Relaxed structures: Fm-3m BaO(100) on Cmc21 Rb2S3(010)

4 cells of BaO(100) on 1 of Rb2S3(010), with [01-1] along [100]; the film is strained by −2.1% and −4.3% in the plane and +2.5% along its normal. The learned potential PET-MAD placed the film on the substrate, for up to three pairs of terminations. DFT then relaxed up to 6 Å on each side of the interface, with the rest of the substrate held and the rest of the film rigid, and the same atoms of each slab alone.

The interface (28 Ba, 28 O, 16 Rb and 24 S atoms), relaxed in r2SCAN+rVV10:
96
Lattice="7.4633 0 0 0 7.6384 0 0 0 53.76" pbc="T T F"
S 0.025 2.204 7.19
S 5.763 1.18 7.726
S 1.715 1.127 7.751
Rb 7.451 5.984 8.033
Rb 3.713 3.546 8.677
Rb 3.741 7.635 10.137
Rb 0.004 2.088 10.395
S 5.776 5.039 10.869
S 1.682 5.051 10.87
S 7.455 6.196 11.325
S 3.732 2.417 12.341
S 2.062 1.253 12.794
S 5.402 1.253 12.794
Rb 3.732 5.951 13.39
Rb 0 3.839 13.734
Rb 0 0.02 15.216
Rb 3.732 2.132 15.56
S 2.062 5.072 16.156
S 5.402 5.072 16.156
S 3.732 6.236 16.609
S 0 2.417 17.525
S 1.67 1.253 17.979
S 5.793 1.253 17.979
Rb 0 5.951 18.575
Rb 3.732 3.839 18.918
Rb 3.732 0.02 20.401
Rb 0 2.132 20.744
S 1.67 5.072 21.34
S 5.793 5.072 21.34
S 0 6.252 21.782
S 3.733 2.371 22.897
S 2.042 1.22 23.329
S 5.425 1.224 23.33
Rb 3.736 5.885 23.692
Rb 0.009 3.876 24.047
Rb 0.001 7.626 25.793
Rb 3.735 2.062 26.395
S 2.029 5.089 26.472
S 5.46 5.071 26.466
S 3.751 6.219 26.736
O 3.75 1.399 29.352
O 0.02 1.227 29.522
Ba 1.914 6.974 29.542
Ba 5.587 6.973 29.543
Ba 1.855 3.273 29.564
Ba 5.646 3.272 29.563
O 3.751 5.036 29.906
O 0.019 5.183 29.864
Ba 0.02 1.291 32.331
Ba 3.751 1.329 32.328
O 1.862 3.19 32.297
O 5.641 3.19 32.298
O 1.916 7.072 32.277
O 5.587 7.072 32.275
Ba 0.02 5.142 32.416
Ba 3.752 5.122 32.431
O 0.02 1.31 35.219
O 3.751 1.31 35.219
Ba 1.885 3.22 35.219
Ba 5.617 3.22 35.219
O 0.02 5.129 35.219
O 3.751 5.129 35.219
Ba 1.885 7.039 35.219
Ba 5.617 7.039 35.219
Ba 0.02 1.31 38.047
Ba 3.751 1.31 38.047
O 1.885 3.22 38.047
O 5.617 3.22 38.047
Ba 0.02 5.129 38.047
Ba 3.751 5.129 38.047
O 1.885 7.039 38.047
O 5.617 7.039 38.047
O 0.02 1.31 40.874
O 3.751 1.31 40.874
Ba 1.885 3.22 40.874
Ba 5.617 3.22 40.874
O 0.02 5.129 40.874
O 3.751 5.129 40.874
Ba 1.885 7.039 40.874
Ba 5.617 7.039 40.874
Ba 0.021 1.311 43.718
Ba 3.753 1.311 43.718
Ba 0.021 5.13 43.718
Ba 3.753 5.13 43.718
O 1.885 3.224 43.785
O 5.616 3.224 43.785
O 1.885 7.043 43.785
O 5.616 7.043 43.785
O 0.019 1.305 46.351
O 3.751 1.305 46.351
O 0.019 5.124 46.351
O 3.751 5.124 46.351
Ba 1.887 3.218 46.533
Ba 5.619 3.218 46.533
Ba 1.887 7.037 46.533
Ba 5.619 7.037 46.533

The strained slab of Fm-3m BaO(100) alone (28 Ba and 28 O atoms), relaxed in r2SCAN+rVV10:
56
Lattice="7.4633 0 0 0 7.6384 0 0 0 30.24" pbc="T T F"
Ba 1.888 3.224 6.645
Ba 5.62 3.223 6.646
Ba 1.888 7.044 6.645
Ba 5.62 7.042 6.645
O 0.022 1.313 6.816
O 3.754 1.313 6.816
O 0.022 5.133 6.817
O 3.754 5.132 6.817
O 1.888 3.224 9.344
O 5.62 3.224 9.343
O 1.888 7.044 9.344
O 5.62 7.043 9.345
Ba 0.022 1.314 9.452
Ba 3.754 1.314 9.452
Ba 0.023 5.134 9.452
Ba 3.754 5.134 9.452
O 0.023 1.315 12.293
O 3.755 1.315 12.293
Ba 1.889 3.225 12.293
Ba 5.621 3.225 12.293
O 0.023 5.134 12.293
O 3.755 5.134 12.293
Ba 1.889 7.044 12.293
Ba 5.621 7.044 12.293
Ba 0.023 1.315 15.121
Ba 3.755 1.315 15.121
O 1.889 3.225 15.121
O 5.621 3.225 15.121
Ba 0.023 5.134 15.121
Ba 3.755 5.134 15.121
O 1.889 7.044 15.121
O 5.621 7.044 15.121
O 0.023 1.315 17.949
O 3.755 1.315 17.949
Ba 1.889 3.225 17.949
Ba 5.621 3.225 17.949
O 0.023 5.134 17.949
O 3.755 5.134 17.949
Ba 1.889 7.044 17.949
Ba 5.621 7.044 17.949
Ba 0.025 1.317 20.793
Ba 3.756 1.317 20.793
Ba 0.025 5.136 20.793
Ba 3.756 5.136 20.793
O 1.888 3.229 20.859
O 5.62 3.229 20.859
O 1.888 7.048 20.859
O 5.62 7.048 20.859
O 0.022 1.31 23.426
O 3.754 1.31 23.426
O 0.022 5.129 23.426
O 3.754 5.129 23.426
Ba 1.891 3.223 23.608
Ba 5.623 3.223 23.608
Ba 1.891 7.042 23.608
Ba 5.623 7.042 23.608

The interface (28 Ba, 28 O, 16 Rb and 24 S atoms), relaxed in r2SCAN+rVV10:
96
Lattice="7.4633 0 0 0 7.6384 0 0 0 51.84" pbc="T T F"
Rb 7.455 7.507 6.634
Rb 3.727 2.301 6.816
S 2.06 5.098 7.355
S 5.407 5.086 7.364
S 3.736 6.262 7.788
S 7.461 2.425 8.737
S 1.684 1.263 9.184
S 5.772 1.266 9.182
Rb 0.003 5.9 9.842
Rb 3.728 3.905 10.151
Rb 3.732 0.02 11.644
Rb 0 2.132 11.987
S 1.67 5.072 12.584
S 5.793 5.072 12.584
S 0 6.236 13.037
S 3.732 2.417 13.953
S 2.062 1.253 14.406
S 5.402 1.253 14.406
Rb 3.732 5.951 15.002
Rb 0 3.839 15.346
Rb 0 0.02 16.828
Rb 3.732 2.132 17.172
S 2.062 5.072 17.768
S 5.402 5.072 17.768
S 3.732 6.236 18.221
S 0 2.417 19.137
S 1.67 1.253 19.59
S 5.793 1.253 19.59
Rb 0 5.951 20.186
Rb 3.732 3.839 20.53
Rb 3.73 0.106 22.199
Rb 7.459 1.986 22.414
S 1.677 5.051 22.888
S 5.781 5.053 22.891
S 7.462 6.209 23.376
S 3.72 2.212 24.788
S 2.009 1.046 25.064
S 5.435 1.052 25.07
Rb 7.46 3.791 25.444
Rb 3.723 5.656 25.375
O 7.429 4.677 28.143
Ba 1.899 2.759 28.219
Ba 5.5 2.755 28.204
O 3.698 4.852 28.207
Ba 1.792 6.737 28.246
Ba 5.609 6.734 28.253
O 7.43 1.023 28.549
O 3.701 0.856 28.579
O 1.869 2.861 30.959
O 5.527 2.862 30.97
Ba 7.429 4.717 30.983
Ba 3.699 4.77 30.994
O 1.791 6.637 30.954
O 5.605 6.637 30.955
Ba 3.699 0.916 31.121
Ba 7.429 0.953 31.105
O 3.697 0.93 33.9
O 7.429 0.93 33.9
Ba 1.831 2.839 33.9
Ba 5.563 2.839 33.9
O 3.697 4.749 33.9
O 7.429 4.749 33.9
Ba 1.831 6.659 33.9
Ba 5.563 6.659 33.9
Ba 3.697 0.93 36.728
Ba 7.429 0.93 36.728
O 1.831 2.839 36.728
O 5.563 2.839 36.728
Ba 3.697 4.749 36.728
Ba 7.429 4.749 36.728
O 1.831 6.659 36.728
O 5.563 6.659 36.728
O 3.697 0.93 39.556
O 7.429 0.93 39.556
Ba 1.831 2.839 39.556
Ba 5.563 2.839 39.556
O 3.697 4.749 39.556
O 7.429 4.749 39.556
Ba 1.831 6.659 39.556
Ba 5.563 6.659 39.556
Ba 3.699 0.931 42.4
Ba 7.43 0.931 42.4
Ba 3.699 4.75 42.4
Ba 7.43 4.75 42.4
O 1.831 2.844 42.466
O 5.562 2.844 42.466
O 1.831 6.663 42.466
O 5.562 6.663 42.466
O 3.697 0.925 45.032
O 7.428 0.925 45.032
O 3.697 4.744 45.032
O 7.428 4.744 45.032
Ba 1.834 2.837 45.214
Ba 5.565 2.837 45.214
Ba 1.834 6.657 45.214
Ba 5.565 6.657 45.214
